Relaxed crystal structures

CaVO3 (Pnma), relaxed in HSE06:
{"group": "Pnma", "cell": {"a": 5.281, "b": 7.654, "c": 5.296}, "sites": [["Ca", "4c", 0.0318, 0.25, 0.4973], ["V", "4a", 0, 0, 0], ["O", "4c", 0.4845, 0.25, 0.5649], ["O", "8d", 0.2211, 0.5326, 0.7016]]}

HfV3O9 (Cc), relaxed in HSE06:
{"group": "Cc", "cell": {"a": 14.721, "b": 7.141, "c": 10.528, "beta": 126.8}, "sites": [["Hf", "4a", 0, 0.2443, 0], ["V", "4a", 0.1279, 0.4052, 0.818], ["V", "4a", 0.2535, 0.0445, 0.7546], ["V", "4a", 0.3625, 0.3995, 0.6718], ["O", "4a", 0.0306, 0.3509, 0.8484], ["O", "4a", 0.0897, 0.4542, 0.163], ["O", "4a", 0.1438, 0.0792, 0.1062], ["O", "4a", 0.2044, 0.1928, 0.8248], ["O", "4a", 0.2487, 0.4961, 0.5066], ["O", "4a", 0.3182, 0.1769, 0.6897], ["O", "4a", 0.3513, 0.1017, 0.395], ["O", "4a", 0.4074, 0.4698, 0.3307], ["O", "4a", 0.4644, 0.3732, 0.6484]]}

HfV3O9 (Ama2), relaxed in HSE06:
{"group": "Ama2", "cell": {"a": 10.499, "b": 7.417, "c": 12.77}, "sites": [["Hf", "4a", 0, 0, 0.3333], ["V", "4b", 0.25, 0.1833, 0.8896], ["V", "4b", 0.25, 0.7492, 0.9635], ["V", "4b", 0.25, 0.0579, 0.1417], ["O", "4b", 0.25, 0.194, 0.0357], ["O", "4b", 0.25, 0.9309, 0.8842], ["O", "4b", 0.25, 0.8356, 0.0928], ["O", "8c", 0.112, 0.2727, 0.8456], ["O", "8c", 0.1202, 0.6249, 0.9409], ["O", "8c", 0.1193, 0.0901, 0.2141]]}

Lu2V2O7 (C2/m), relaxed in HSE06:
{"group": "C2/m", "cell": {"a": 6.469, "b": 9.31, "c": 5.142, "beta": 100.39}, "sites": [["Lu", "4g", 0, 0.3136, 0], ["V", "4i", 0.2448, 0, 0.3988], ["O", "2c", 0, 0, 0.5], ["O", "4i", 0.4215, 0, 0.7208], ["O", "8j", 0.2259, 0.1617, 0.2069]]}

Sc4V2O9 (P-3c1), relaxed in r2SCANh:
{"group": "P-3c1", "cell": {"a": 5.229, "c": 14.075}, "sites": [["Sc", "4d", "1/3", "2/3", 0.0253], ["Sc", "4d", "1/3", "2/3", 0.3137], ["V", "4c", 0, 0, 0.15], ["O", "6f", 0.292, 0, 0.25], ["O", "12g", 0.0345, 0.3559, 0.9157]]}
